Relaxed crystal structures

HoRh3C (Pm-3m), relaxed in r2SCAN:
{"group": "Pm-3m", "cell": {"a": 4.138}, "sites": [["Ho", "1a", 0, 0, 0], ["Rh", "3c", 0, 0.5, 0.5], ["C", "1b", 0.5, 0.5, 0.5]]}

HoRu3C (Pm-3m), relaxed in r2SCAN:
{"group": "Pm-3m", "cell": {"a": 4.125}, "sites": [["Ho", "1a", 0, 0, 0], ["Ru", "3c", 0, 0.5, 0.5], ["C", "1b", 0.5, 0.5, 0.5]]}

LaRu3C (Pm-3m), relaxed in r2SCAN:
{"group": "Pm-3m", "cell": {"a": 4.212}, "sites": [["La", "1a", 0, 0, 0], ["Ru", "3c", 0, 0.5, 0.5], ["C", "1b", 0.5, 0.5, 0.5]]}

PaRu3C (Pm-3m), relaxed in r2SCAN:
{"group": "Pm-3m", "cell": {"a": 4.155}, "sites": [["Pa", "1a", 0, 0, 0], ["Ru", "3c", 0, 0.5, 0.5], ["C", "1b", 0.5, 0.5, 0.5]]}
